Relaxed structures: Im-3m Mo(110) on P42/nmc ZrO2(001)

9 cells of Mo(110) on 5 of ZrO2(001), with [1-12] along [120]; the film is strained by +4.2% and −1.7% in the plane and −1.0% along its normal. The learned potential PET-MAD placed the film on the substrate, for up to three pairs of terminations. DFT then relaxed up to 6 Å on each side of the interface, with the rest of the substrate held and the rest of the film rigid, and the same atoms of each slab alone.

The interface (Mo54O70Zr35), relaxed in r2SCAN+rVV10:
159
Lattice="3.5958 7.1917 0 -7.1917 3.5958 0 0 0 43.2" pbc="T T F"
O -5.412 3.603 6.537
O -1.817 3.603 6.537
O 1.779 3.603 6.537
O -1.817 7.199 6.537
O 1.779 7.199 6.537
Zr -1.815 1.804 7.485
Zr -5.41 5.4 7.485
Zr -1.815 5.4 7.485
Zr 1.781 5.4 7.485
Zr -1.815 8.995 7.485
O -3.612 1.808 8.422
O -0.016 1.808 8.422
O -3.612 5.404 8.422
O -0.016 5.404 8.422
O -3.612 9 8.422
O -5.41 3.605 9.154
O -1.815 3.605 9.154
O 1.781 3.605 9.154
O -1.815 7.201 9.154
O 1.781 7.201 9.154
Zr -3.615 3.597 10.124
Zr -0.019 3.597 10.124
Zr -3.615 7.193 10.124
Zr -0.019 7.193 10.124
Zr 3.577 7.193 10.124
O -0.006 1.799 11.13
O -3.602 5.395 11.13
O -0.006 5.395 11.13
O -3.602 8.991 11.13
O -0.006 8.991 11.13
O -5.395 3.596 11.734
O -1.799 3.596 11.734
O 1.796 3.596 11.734
O -1.8 7.192 11.734
O 1.796 7.192 11.734
Zr -1.798 1.798 12.744
Zr -5.394 5.394 12.744
Zr -1.798 5.394 12.744
Zr 1.798 5.394 12.744
Zr -1.798 8.99 12.744
O -3.596 1.798 13.785
O 0 1.798 13.785
O -3.596 5.394 13.785
O 0 5.394 13.785
O -3.596 8.99 13.785
O -5.394 3.596 14.303
O -1.798 3.596 14.303
O 1.798 3.596 14.303
O -1.798 7.192 14.303
O 1.798 7.192 14.303
Zr 0 0 15.345
Zr -3.596 3.596 15.345
Zr 0 3.596 15.345
Zr -3.596 7.192 15.345
Zr 0 7.192 15.345
O -3.596 1.798 16.386
O 0 1.798 16.386
O -3.596 5.394 16.386
O 0 5.394 16.386
O -3.596 8.99 16.386
O -5.394 3.596 16.904
O -1.798 3.596 16.904
O 1.798 3.596 16.904
O -1.798 7.192 16.904
O 1.798 7.192 16.904
Zr -1.798 1.798 17.945
Zr -5.394 5.394 17.945
Zr -1.798 5.394 17.945
Zr 1.798 5.394 17.945
Zr -1.798 8.99 17.945
O -3.598 1.81 18.969
O 0.001 1.803 18.983
O -3.597 5.396 18.982
O 0.002 5.39 18.97
O -3.596 8.994 18.985
O -5.402 3.599 19.509
O -1.799 3.601 19.531
O -5.387 7.199 19.508
O -1.798 7.194 19.518
O 1.796 7.2 19.519
Zr -3.606 3.592 20.538
Zr 0.01 3.617 20.537
Zr -3.59 7.21 20.548
Zr 3.589 7.191 20.548
Zr -0.001 7.2 20.568
O -3.571 1.818 21.547
O -0.041 5.389 21.549
O -0.01 1.812 21.589
O -3.602 5.397 21.589
O -3.603 8.998 21.574
O -5.371 3.607 22.106
O 1.759 3.602 22.104
O -1.793 7.244 22.133
O 1.776 7.156 22.135
O -1.81 3.604 22.209
Zr -1.682 1.766 23.1
Zr -5.401 5.403 23.142
Zr -1.931 5.443 23.1
Zr 1.762 5.355 23.117
Zr -1.783 9.045 23.116
O -0.1 5.774 24.034
O 0.081 8.641 24.034
O 0.086 1.036 24.092
O -3.699 6.18 24.088
O -3.606 9.002 24.165
Mo -0.011 7.208 25.615
Mo -3.317 2.775 25.703
Mo -0.299 4.448 25.703
Mo -5.656 4.005 25.847
Mo -5.152 6.814 25.847
Mo -0.745 1.765 25.893
Mo -2.872 5.458 25.893
Mo 2.467 6.087 25.936
Mo -2.487 8.329 25.937
Mo 0.968 5.22 27.94
Mo -0.99 9.195 27.941
Mo 0.588 2.423 27.994
Mo -1.809 3.612 27.992
Mo -4.206 4.8 27.994
Mo -1.401 6.37 27.961
Mo -3.8 7.597 28.014
Mo 1.379 8.046 27.961
Mo -3.414 10.414 28.014
Mo -0.812 1.605 30.18
Mo -3.208 2.818 30.177
Mo -5.595 4.008 30.18
Mo -0.41 4.407 30.177
Mo -2.805 5.619 30.18
Mo 2.386 6.011 30.183
Mo -5.214 6.813 30.18
Mo -0.011 7.208 30.157
Mo -2.408 8.405 30.183
Mo 0.588 2.414 32.378
Mo -1.809 3.612 32.378
Mo -4.206 4.811 32.378
Mo 0.988 5.211 32.378
Mo -1.409 6.409 32.378
Mo -3.807 7.608 32.378
Mo 1.387 8.007 32.378
Mo -1.01 9.206 32.378
Mo -3.407 10.405 32.378
Mo -0.808 1.619 34.583
Mo -3.205 2.817 34.583
Mo -5.602 4.016 34.583
Mo -0.408 4.415 34.583
Mo -2.806 5.614 34.583
Mo 2.388 6.013 34.583
Mo -5.203 6.812 34.583
Mo -0.009 7.212 34.583
Mo -2.406 8.411 34.583
Mo 0.589 2.417 36.673
Mo -1.808 3.615 36.673
Mo -4.206 4.814 36.673
Mo 0.988 5.213 36.673
Mo -1.409 6.412 36.673
Mo -3.806 7.611 36.673
Mo 1.388 8.01 36.673
Mo -1.009 9.209 36.673
Mo -3.407 10.407 36.673

The strained slab of Im-3m Mo(110) alone (Mo54), relaxed in r2SCAN+rVV10:
54
Lattice="3.5958 7.1917 0 -7.1917 3.5958 0 0 0 24" pbc="T T F"
Mo -0.816 1.62 6.597
Mo -3.213 2.818 6.597
Mo -5.611 4.017 6.597
Mo -0.417 4.417 6.597
Mo -2.814 5.615 6.597
Mo 2.38 6.015 6.597
Mo -5.211 6.814 6.597
Mo -0.017 7.213 6.597
Mo -2.414 8.412 6.597
Mo 0.583 2.419 8.676
Mo -1.814 3.617 8.676
Mo -4.212 4.816 8.676
Mo 0.982 5.215 8.676
Mo -1.415 6.414 8.676
Mo -3.812 7.613 8.676
Mo 1.382 8.012 8.676
Mo -1.015 9.211 8.676
Mo -3.413 10.409 8.676
Mo -0.816 1.62 10.888
Mo -3.213 2.818 10.888
Mo -5.61 4.017 10.888
Mo -0.416 4.417 10.888
Mo -2.813 5.615 10.888
Mo 2.381 6.015 10.888
Mo -5.211 6.814 10.888
Mo -0.017 7.213 10.888
Mo -2.414 8.412 10.888
Mo 0.582 2.419 13.092
Mo -1.815 3.618 13.092
Mo -4.212 4.816 13.092
Mo 0.982 5.216 13.092
Mo -1.416 6.415 13.092
Mo -3.813 7.613 13.092
Mo 1.381 8.013 13.092
Mo -1.016 9.211 13.092
Mo -3.413 10.41 13.092
Mo -0.814 1.624 15.297
Mo -3.211 2.823 15.297
Mo -5.609 4.021 15.297
Mo -0.415 4.421 15.297
Mo -2.812 5.619 15.297
Mo 2.382 6.019 15.297
Mo -5.209 6.818 15.297
Mo -0.015 7.217 15.297
Mo -2.412 8.416 15.297
Mo 0.583 2.422 17.387
Mo -1.815 3.621 17.387
Mo -4.212 4.819 17.387
Mo 0.982 5.219 17.387
Mo -1.415 6.417 17.387
Mo -3.812 7.616 17.387
Mo 1.382 8.016 17.387
Mo -1.016 9.214 17.387
Mo -3.413 10.413 17.387
